Relaxed surfaces of Y4Si4Sr (Pmmn)

Miller indices refer to the conventional cell with roughly a = 4.3 Å, b = 3.8 Å, c = 27.2 Å. A slab's termination, or an adsorbate's site, needn't be the most stable one. Unless it was free, the lattice is the bulk crystal's, which may come from another functional.

A (001) slab (8 Si, 2 Sr and 8 Y atoms, net moment 1.4 μB), relaxed in r2SCAN:
18
Lattice="3.8581 0 0 0 4.2784 0 0 0 39.512" pbc="T T F"
Sr 0.965 3.209 7.764
Y 2.894 1.07 10.363
Si 0.965 3.209 11.041
Si 2.894 3.209 12.63
Y 0.965 1.07 13.31
Y 2.894 3.209 15.633
Si 0.965 1.07 16.317
Si 2.894 1.07 17.913
Y 0.965 3.209 18.6
Y 2.894 1.07 20.912
Si 0.965 3.209 21.599
Si 2.894 3.209 23.195
Y 0.965 1.07 23.879
Y 2.894 3.209 26.202
Si 0.965 1.07 26.882
Si 2.894 1.07 28.471
Y 0.965 3.209 29.149
Sr 2.894 1.07 31.748

A (112) slab (32 Si, 8 Sr and 32 Y atoms, net moment 3.9 μB), relaxed in r2SCAN:
72
Lattice="5.761 0 0 -0.5937 27.9177 0 0 0 25.8432" pbc="T T F"
Si 0.7 10.165 7.808
Y 3.569 10.773 7.983
Sr 0.663 13.404 8.036
Si 2.257 4.772 8.079
Y 5.109 5.461 8.272
Si 3.241 27.27 8.33
Y 0.925 0.045 8.526
Si 4.832 21.843 8.578
Sr 3.523 16.881 8.66
Y 2.164 7.699 8.79
Si 5.051 8.423 8.805
Y 1.913 22.536 8.786
Y 3.725 2.288 9.025
Si 0.845 3.039 9.043
Y 4.72 24.787 9.27
Si 1.836 25.525 9.285
Si 3.418 20.123 9.546
Y 0.549 19.432 9.575
Si 3.743 9.681 10.643
Y 0.847 10.373 10.742
Si 5.321 4.239 10.896
Y 2.436 4.933 11.023
Sr 3.746 13.014 11.119
Si 0.55 26.725 11.144
Y 3.427 27.415 11.269
Si 2.135 21.287 11.409
Y 5.325 7.18 11.51
Y 5.005 21.973 11.537
Si 2.443 7.86 11.676
Sr 0.851 16.153 11.664
Y 1.142 1.731 11.757
Si 4.026 2.396 11.917
Y 2.134 24.219 12.011
Y 3.726 18.775 12.223
Si 5.019 24.879 12.168
Si 0.847 19.402 12.433
Si 1.143 9.104 13.411
Y 4.025 9.731 13.62
Si 2.732 3.627 13.675
Y 5.617 4.287 13.833
Si 3.725 26.11 13.926
Y 0.848 26.775 14.086
Sr 1.139 12.353 14.179
Si 5.308 20.646 14.167
Y 2.746 6.533 14.306
Y 2.427 21.326 14.333
Si -0.145 7.219 14.434
Y 4.324 1.09 14.574
Si 1.441 1.781 14.699
Sr 4.005 15.491 14.724
Y -0.446 23.573 14.82
Si 2.43 24.267 14.948
Y 1.143 18.132 15.102
Si 4.008 18.825 15.2
Si 4.333 8.383 16.297
Y 1.441 9.074 16.268
Si 0.154 2.981 16.559
Y 3.031 3.719 16.574
Si 1.145 25.467 16.8
Y 4.026 26.218 16.818
Si 2.701 20.082 17.038
Y 0.077 5.97 17.057
Y -0.174 20.806 17.053
Sr 4.228 11.624 17.183
Y 1.659 0.543 17.318
Si 2.919 6.663 17.265
Si 4.51 1.236 17.513
Y 2.642 23.045 17.571
Sr 1.327 15.101 17.807
Si -0.267 23.734 17.764
Y 4.182 17.733 17.86
Si 1.29 18.341 18.035

A (113) slab (32 Si, 8 Sr and 32 Y atoms, net moment 4.9 μB), relaxed in r2SCAN:
72
Lattice="5.761 0 0 1.99 28.6434 0 0 0 25.3689" pbc="T T F"
Sr 6.09 18.44 7.207
Si 1.656 23.241 7.676
Si 3.833 0.003 8.019
Y 4.497 23.902 7.96
Y 0.922 0.667 8.289
Si 2.247 5.415 8.357
Y 3.133 20.745 8.403
Si 6.003 21.432 8.453
Y 5.097 6.076 8.622
Si 6.441 10.787 8.659
Y 7.305 26.08 8.685
Si 4.42 26.808 8.785
Y 3.542 11.384 8.917
Y 3.717 2.841 9.027
Si 0.836 3.586 9.129
Sr 6.383 14.003 9.15
Y 2.147 8.243 9.39
Si 5.032 8.966 9.48
Sr 3.448 17.224 10.068
Si 4.722 22.365 10.431
Y 1.831 23.03 10.634
Si 3.134 27.794 10.757
Y 6.321 19.776 10.952
Y 6.01 28.465 10.958
Si 5.312 4.574 11.097
Si 3.442 20.363 11.233
Y 2.426 5.251 11.302
Y 4.721 25.209 11.349
Si 3.732 10.015 11.45
Y 0.836 10.701 11.613
Si 1.845 25.845 11.575
Y 1.137 1.988 11.683
Si 4.021 2.629 11.913
Y 5.315 7.433 12.032
Si 2.433 8.088 12.272
Sr 3.742 13.254 12.323
Sr 6.593 16.249 13.046
Si 2.14 21.415 13.097
Y 5.02 22.07 13.337
Si 6.314 26.874 13.456
Y 3.437 27.515 13.686
Si 2.728 3.658 13.794
Y 3.738 18.803 13.756
Si 6.603 19.488 13.919
Y 5.613 4.294 14.02
Si 1.132 9.14 14.136
Y 2.147 24.252 14.067
Si 5.023 24.929 14.272
Y 4.325 1.038 14.41
Y 4.014 9.727 14.416
Si 1.44 1.709 14.611
Y 2.743 6.473 14.734
Si 5.613 7.138 14.938
Sr 1.126 12.279 15.301
Si 5.303 20.537 15.889
Y 2.427 21.26 15.979
Sr 3.952 15.5 16.219
Si 3.737 25.917 16.24
Y 6.617 26.662 16.342
Y 6.793 18.119 16.452
Si 5.915 2.695 16.584
Y 3.03 3.423 16.683
Si 3.894 18.716 16.71
Y 5.238 23.427 16.747
Si 4.332 8.071 16.916
Y 1.441 8.758 16.966
Si 2.327 24.088 17.012
Y 1.661 0.193 17.08
Si 4.512 0.857 17.349
Y 5.838 5.601 17.409
Si 2.918 6.262 17.693
Sr 4.245 11.064 18.161

A (111) slab (32 Si, 8 Sr and 32 Y atoms, net moment 0.2 μB), relaxed in r2SCAN with the first 26 atoms held:
72
Lattice="5.761 0 0 2.5837 27.4731 0 0 0 26.3083" pbc="T T F"
Si 2.732 20.241 11.424
Y 5.613 20.915 11.494
Si 4.321 8.668 11.651
Y 1.44 9.326 11.72
Y 2.732 23.228 11.737
Si 5.613 23.908 11.808
Sr 4.321 11.99 11.999
Sr 1.44 15.184 12.334
Si 5.909 3.266 12.525
Y 3.029 3.946 12.596
Y 4.321 17.848 12.613
Si 7.201 18.507 12.682
Y 5.909 6.259 12.839
Si 3.029 6.933 12.909
Si 4.321 25.342 13.399
Y 7.201 26.025 13.471
Y 1.737 0.85 13.712
Si 4.618 1.534 13.783
Si 5.909 19.942 14.273
Y 3.029 20.616 14.344
Si 1.737 8.369 14.5
Y 4.618 9.027 14.569
Y 5.909 22.929 14.587
Si 3.029 23.609 14.658
Sr 1.737 11.691 14.849
Sr 4.618 14.885 15.184
Si 3.847 25.891 7.749
Y 6.694 26.607 7.87
Y 1.23 1.382 8.106
Si 4.143 2.115 8.137
Si 5.42 20.488 8.576
Y 2.501 21.198 8.702
Si 1.274 8.864 8.825
Y 4.143 9.526 8.94
Sr 1.27 12.134 8.861
Y 5.315 23.492 8.936
Si 2.437 24.238 8.875
Sr 4.114 15.589 9.228
Si 2.729 3.501 9.574
Si 4.006 18.88 9.74
Y 5.602 4.213 9.779
Y 6.89 18.182 9.838
Y 2.729 6.515 10.038
Si 5.62 7.236 9.987
Si 6.907 25.615 10.582
Y 4.01 26.329 10.648
Y 4.31 1.114 10.889
Si 1.439 1.832 10.969
Si 3.332 2.956 15.338
Y 0.462 3.668 15.413
Y 1.748 17.537 15.459
Si 4.613 18.252 15.504
Y 3.35 5.93 15.643
Si 6.211 6.635 15.715
Si 7.513 25.004 16.337
Y 4.643 25.741 16.275
Y 4.943 0.564 16.52
Si 2.049 1.28 16.723
Y 6.188 20.392 17.129
Si 3.303 19.669 17.188
Y 2.051 8.674 17.341
Si 4.928 7.966 17.422
Y 3.246 22.678 17.389
Si 6.099 23.386 17.492
Sr 4.824 11.272 17.948
Si 0.63 2.662 18.166
Y 3.543 3.375 18.206
Y 4.788 17.378 18.216
Sr 1.904 14.769 18.322
Y 0.669 5.633 18.436
Si 1.896 18.038 18.351
Si 3.506 6.338 18.559

A (111) slab (32 Si, 8 Sr and 32 Y atoms, net moment 1.1 μB), relaxed in r2SCAN with the first 28 atoms held:
72
Lattice="5.761 0 0 2.5837 27.4731 0 0 0 26.956" pbc="T T F"
Si 2.732 3.565 11.424
Y 5.613 4.245 11.495
Y 6.904 18.147 11.512
Si 4.024 18.805 11.581
Y 2.732 6.558 11.737
Si 5.613 7.232 11.808
Si 6.904 25.64 12.298
Y 4.024 26.324 12.37
Y 4.321 1.149 12.611
Si 1.44 1.833 12.682
Si 2.732 20.241 13.172
Y 5.613 20.915 13.243
Si 4.321 8.668 13.399
Y 1.44 9.326 13.468
Y 2.732 23.228 13.486
Si 5.613 23.908 13.557
Sr 4.321 11.99 13.748
Sr 1.44 15.184 14.082
Si 5.909 3.266 14.273
Y 3.029 3.946 14.344
Y 4.321 17.848 14.362
Si 7.201 18.507 14.431
Y 5.909 6.259 14.587
Si 3.029 6.933 14.658
Si 4.321 25.342 15.148
Y 7.201 26.025 15.219
Y 1.737 0.85 15.46
Si 4.618 1.534 15.532
Sr 3.888 12.352 7.599
Si 3.871 9.086 7.706
Y 0.98 9.731 7.813
Sr 6.763 16.044 7.989
Si 5.428 3.76 8.587
Y 2.52 4.466 8.691
Y 3.847 18.568 8.724
Si 6.736 19.213 8.772
Si 2.463 7.474 8.891
Y 5.338 6.752 8.957
Si 3.83 25.886 9.463
Y 6.682 26.598 9.572
Y 1.139 1.403 9.819
Si 4.021 2.147 9.753
Si 5.322 20.551 10.257
Y 2.429 21.24 10.455
Si 1.156 8.917 10.561
Y 4.024 9.633 10.599
Si 2.426 24.259 10.612
Sr 1.177 12.314 10.678
Y 5.302 23.536 10.676
Sr 4.059 15.477 11.017
Si 5.912 19.961 15.978
Y 3.048 20.669 16.056
Y 4.631 8.997 16.241
Si 1.753 8.295 16.337
Y 5.925 22.93 16.302
Si 3.029 23.644 16.374
Sr 1.655 11.571 16.866
Y 0.447 3.683 17.146
Si 3.33 2.945 17.218
Sr 4.534 14.983 17.222
Y 1.749 17.634 17.152
Y 3.263 5.981 17.382
Si 4.625 18.315 17.375
Si 6.104 6.691 17.506
Y 4.625 25.78 18.015
Si 7.5 25.021 18.075
Y 4.839 0.595 18.25
Si 1.929 1.309 18.365
Si 3.206 19.677 18.824
Y 6.128 20.399 18.845
Y 3.24 22.66 19.09
Si 6.088 23.365 19.203

A (111) slab (32 Si, 8 Sr and 32 Y atoms, net moment 3.8 μB), relaxed in r2SCAN:
72
Lattice="5.761 0 0 2.5837 27.4731 0 0 0 26.4633" pbc="T T F"
Sr 6.734 16.226 7.194
Y 3.859 18.635 7.912
Si 6.751 19.313 7.948
Si 5.439 3.905 8.045
Y 2.525 4.601 8.167
Y 5.4 6.842 8.442
Si 2.563 7.563 8.466
Si 3.835 25.996 8.734
Y 6.686 26.708 8.868
Si 4.025 2.245 9.144
Y 1.138 1.496 9.186
Si 5.329 20.615 9.435
Y 2.437 21.301 9.647
Si 2.427 24.346 9.835
Si 1.141 8.897 9.922
Sr 1.194 12.195 9.923
Y 5.307 23.613 9.883
Y 4.024 9.551 10.154
Sr 4.049 15.495 10.226
Y 6.909 18.143 10.641
Si 4.036 18.835 10.781
Si 2.734 3.587 10.886
Y 5.6 4.288 10.966
Y 2.717 6.53 11.238
Si 5.614 7.228 11.327
Si 6.906 25.685 11.582
Y 4.022 26.386 11.65
Y 4.322 1.179 11.954
Si 1.439 1.855 12.066
Si 2.731 20.239 12.329
Y 5.616 20.942 12.386
Y 2.735 23.254 12.651
Si 5.615 23.926 12.753
Si 4.325 8.682 12.887
Y 1.446 9.348 12.883
Sr 4.336 12.009 13.142
Sr 7.186 15.165 13.321
Y 4.315 17.826 13.58
Si 7.197 18.493 13.577
Si 5.907 3.248 13.711
Y 3.026 3.921 13.813
Y 5.906 6.233 14.078
Si 3.03 6.935 14.134
Si 4.322 25.319 14.397
Y 7.2 25.995 14.509
Y 1.739 0.788 14.814
Si 4.616 1.49 14.882
Si 5.908 19.946 15.136
Y 3.044 20.644 15.226
Y 5.922 22.887 15.497
Si 3.027 23.588 15.577
Si 1.725 8.339 15.683
Y 4.613 9.031 15.823
Sr 1.712 11.679 16.238
Y 1.738 17.624 16.309
Sr 4.567 14.979 16.54
Si 4.62 18.278 16.541
Si 3.334 2.828 16.628
Y 0.454 3.561 16.58
Y 3.324 5.874 16.817
Si 6.193 6.56 17.029
Si 7.497 24.93 17.32
Y 4.623 25.678 17.277
Y 4.836 0.466 17.595
Si 1.926 1.179 17.729
Si 3.198 19.612 17.997
Y 6.122 20.332 18.021
Y 3.236 22.574 18.297
Si 6.083 23.269 18.419
Si 4.771 7.861 18.515
Y 1.902 8.539 18.551
Sr 4.788 10.948 19.269

A (011) slab (24 Si, 6 Sr and 24 Y atoms, net moment 3.6 μB), relaxed in r2SCAN:
54
Lattice="4.2784 0 0 0 27.5943 0 0 0 27.5726" pbc="T T F"
Y 3.209 19.327 7.502
Si 1.07 21.197 7.894
Y 1.07 24.231 8.361
Sr 1.07 16.113 8.743
Si 3.209 26.234 8.683
Y 3.209 1.738 9.208
Si 1.07 3.752 9.521
Si 1.07 19.376 9.497
Y 3.209 21.594 9.944
Y 1.07 6.858 10.078
Si 3.209 8.829 10.372
Sr 3.209 12.085 10.385
Si 3.209 24.534 10.365
Y 1.07 26.721 10.729
Si 1.07 2.068 11.213
Y 3.209 18.305 11.24
Y 3.209 4.261 11.573
Si 1.07 20.488 11.712
Si 3.209 7.193 12.092
Y 1.07 23.467 12.148
Y 1.07 9.419 12.419
Si 3.209 25.704 12.565
Sr 1.07 15.215 12.807
Y 3.209 1.026 13.007
Si 1.07 18.594 13.301
Si 1.07 3.256 13.413
Y 3.209 20.861 13.703
Y 1.07 6.194 13.869
Si 3.209 23.799 14.16
Si 3.209 8.461 14.271
Y 1.07 26.029 14.566
Sr 3.209 11.84 14.766
Si 1.07 1.351 15.008
Y 3.209 17.635 15.154
Y 3.209 3.588 15.424
Si 1.07 19.862 15.48
Si 3.209 6.567 15.86
Y 1.07 22.794 15.999
Y 1.07 8.75 16.333
Si 3.209 24.987 16.359
Y 3.209 0.333 16.844
Si 1.07 2.521 17.208
Sr 1.07 14.97 17.188
Si 1.07 18.226 17.201
Y 3.209 20.197 17.494
Y 1.07 5.461 17.629
Si 3.209 7.678 18.076
Si 3.209 23.303 18.052
Y 1.07 25.317 18.365
Sr 3.209 10.942 18.83
Si 1.07 0.821 18.89
Y 3.209 2.824 19.211
Si 3.209 5.858 19.678
Y 1.07 7.728 20.07

A (110) slab (32 Si, 8 Sr and 32 Y atoms, net moment 3.7 μB), relaxed in r2SCAN:
72
Lattice="5.761 0 0 0 27.3232 0 0 0 26.8607" pbc="T T F"
Si 2.864 3.419 7.81
Y 5.712 4.126 7.849
Si 5.752 7.103 7.798
Y 2.827 6.385 7.857
Sr 4.422 11.93 8.793
Sr 1.562 15.431 8.763
Si 1.447 1.899 9.094
Si 4.333 8.604 9.081
Si 1.572 18.667 9.129
Si 4.426 25.47 9.119
Y 4.321 1.159 9.224
Y 1.456 9.282 9.239
Y 4.443 18.011 9.175
Y 1.516 26.197 9.17
Si 0.15 20.179 10.433
Si 3.015 23.956 10.399
Y 0.132 23.232 10.536
Y 3.018 20.892 10.559
Si 0.157 3.437 10.669
Y 3.025 4.143 10.666
Y 0.145 6.403 10.671
Si 3.043 7.108 10.677
Sr 1.756 12.058 11.893
Sr 4.626 15.225 11.85
Y 1.729 17.887 11.947
Y 1.742 1.169 12.009
Si 4.621 1.855 12.041
Y 4.637 9.389 11.969
Si 4.618 18.594 11.99
Si 1.735 25.496 11.981
Y 4.613 26.202 11.967
Si 1.752 8.728 12.053
Y 0.44 20.878 13.329
Y 3.321 23.207 13.322
Si 0.44 23.889 13.348
Si 3.314 20.177 13.358
Si 3.331 3.435 13.513
Y 0.45 4.116 13.538
Y 3.331 6.445 13.532
Si 0.457 7.146 13.503
Si 2.019 18.596 14.808
Si 4.911 25.469 14.82
Y 4.919 1.121 14.894
Si 2.036 1.827 14.88
Si 4.914 8.729 14.871
Y 2.042 9.436 14.914
Y 4.895 17.934 14.892
Y 2.029 26.155 14.852
Sr 4.906 12.098 15.01
Sr 2.015 15.266 14.968
Si 0.728 20.216 16.184
Y 3.626 20.92 16.19
Y 0.746 23.18 16.195
Si 3.614 23.887 16.191
Y 3.639 4.091 16.325
Y 0.753 6.431 16.302
Si 3.621 7.145 16.428
Si 0.756 3.367 16.462
Y 2.315 18.042 17.621
Y 5.211 26.164 17.637
Y 2.255 1.127 17.691
Si 5.106 1.853 17.742
Si 2.199 8.656 17.731
Y 5.089 9.313 17.685
Si 5.199 18.72 17.78
Si 2.324 25.424 17.767
Sr 2.209 11.892 18.097
Sr 5.11 15.393 18.067
Y 0.944 20.938 19.003
Y 3.82 23.197 19.012
Si 3.78 20.221 19.063
Si 0.907 23.904 19.051

A (110) slab (32 Si, 8 Sr and 32 Y atoms, net moment 0.1 μB), relaxed in r2SCAN with the first 36 atoms held:
72
Lattice="5.761 0 0 0 27.3232 0 0 0 25.4282" pbc="T T F"
Y 4.321 1.155 10.565
Si 1.44 1.843 10.565
Si 4.321 8.715 10.565
Y 1.44 9.377 10.565
Sr 4.321 12.056 10.565
Sr 1.44 15.267 10.565
Y 4.321 17.946 10.565
Si 1.44 18.608 10.565
Si 4.321 25.481 10.565
Y 1.44 26.168 10.565
Si 0.148 3.434 11.998
Y 3.029 4.118 11.998
Y 0.148 6.444 11.998
Si 3.029 7.121 11.998
Si 0.148 20.202 11.998
Y 3.029 20.88 11.998
Y 0.148 23.205 11.998
Si 3.029 23.889 11.998
Y 1.737 1.155 13.43
Si 4.618 1.843 13.43
Si 1.737 8.715 13.43
Y 4.618 9.377 13.43
Sr 1.737 12.056 13.43
Sr 4.618 15.267 13.43
Y 1.737 17.946 13.43
Si 4.618 18.608 13.43
Si 1.737 25.481 13.43
Y 4.618 26.168 13.43
Si 3.326 3.434 14.863
Y 0.445 4.118 14.863
Y 3.326 6.444 14.863
Si 0.445 7.121 14.863
Si 3.326 20.202 14.863
Y 0.445 20.88 14.863
Y 3.326 23.205 14.863
Si 0.445 23.889 14.863
Sr 1.276 11.884 7.426
Sr 4.157 15.439 7.426
Si 4.141 1.861 7.727
Si 1.271 8.626 7.732
Si 4.151 18.697 7.732
Si 1.261 25.462 7.727
Y 1.227 1.128 7.773
Y 4.143 9.293 7.779
Y 1.262 18.03 7.779
Y 4.107 26.195 7.773
Si 2.73 3.38 9.025
Si 5.61 23.943 9.025
Si 5.62 7.124 9.056
Si 2.739 20.199 9.056
Y 5.603 4.106 9.163
Y 2.728 6.413 9.185
Y 5.609 20.91 9.185
Y 2.723 23.217 9.163
Y 2.044 9.332 16.234
Y 4.925 17.992 16.234
Y 4.936 1.152 16.262
Y 2.055 26.171 16.262
Si 2.043 1.89 16.398
Si 4.922 8.635 16.4
Si 2.041 18.688 16.4
Si 4.923 25.433 16.398
Sr 4.834 11.951 16.563
Sr 1.953 15.373 16.563
Si 0.625 3.414 17.698
Y 3.537 4.136 17.66
Y 0.664 6.41 17.657
Si 3.502 7.136 17.714
Si 0.621 20.188 17.714
Y 3.545 20.913 17.657
Y 0.656 23.187 17.66
Si 3.505 23.909 17.698

A (102) slab (24 Si, 6 Sr and 24 Y atoms, net moment 0.1 μB), relaxed in r2SCAN with the first 18 atoms held:
54
Lattice="3.8581 0 0 0 28.6318 0 0 0 27.2287" pbc="T T F"
Y 0.965 8.629 11.833
Y 2.894 23.104 11.783
Y 2.894 0.144 12.248
Y 2.894 5.83 12.709
Si 2.894 20.237 12.681
Sr 2.894 11.825 13.073
Si 2.894 25.914 13.144
Si 0.965 18.717 13.157
Si 2.894 2.958 13.609
Si 0.965 24.396 13.62
Si 0.965 1.439 14.084
Si 2.894 8.636 14.072
Sr 0.965 15.528 14.155
Si 0.965 7.116 14.548
Y 0.965 21.524 14.519
Y 0.965 27.21 14.98
Y 0.965 4.249 15.446
Y 2.894 18.724 15.396
Y 0.965 7.285 7.834
Y 2.894 21.884 7.804
Y 2.894 27.507 8.309
Si 2.894 19.006 8.623
Y 2.894 4.496 8.686
Sr 2.894 10.484 8.952
Si 2.894 24.58 8.979
Si 0.965 17.671 9.055
Si 2.894 1.58 9.468
Si 0.965 23.147 9.542
Sr 0.965 14.389 9.817
Si 0.965 0.147 10.03
Si 2.894 7.325 9.992
Si 0.965 5.802 10.464
Y 0.965 20.345 10.49
Y 0.965 25.956 10.902
Y 2.894 17.481 11.305
Y 0.965 2.972 11.372
Y 0.965 9.872 15.924
Y 2.894 24.381 15.857
Y 2.894 1.397 16.327
Y 2.894 7.008 16.738
Si 2.894 21.551 16.765
Si 0.965 20.028 17.237
Si 2.894 27.206 17.199
Sr 2.894 12.964 17.412
Si 2.894 4.206 17.687
Si 0.965 25.774 17.761
Si 0.965 2.774 18.25
Si 2.894 9.682 18.173
Sr 0.965 16.869 18.277
Y 0.965 22.857 18.543
Si 0.965 8.347 18.606
Y 0.965 28.478 18.919
Y 0.965 5.469 19.425
Y 2.894 20.068 19.395
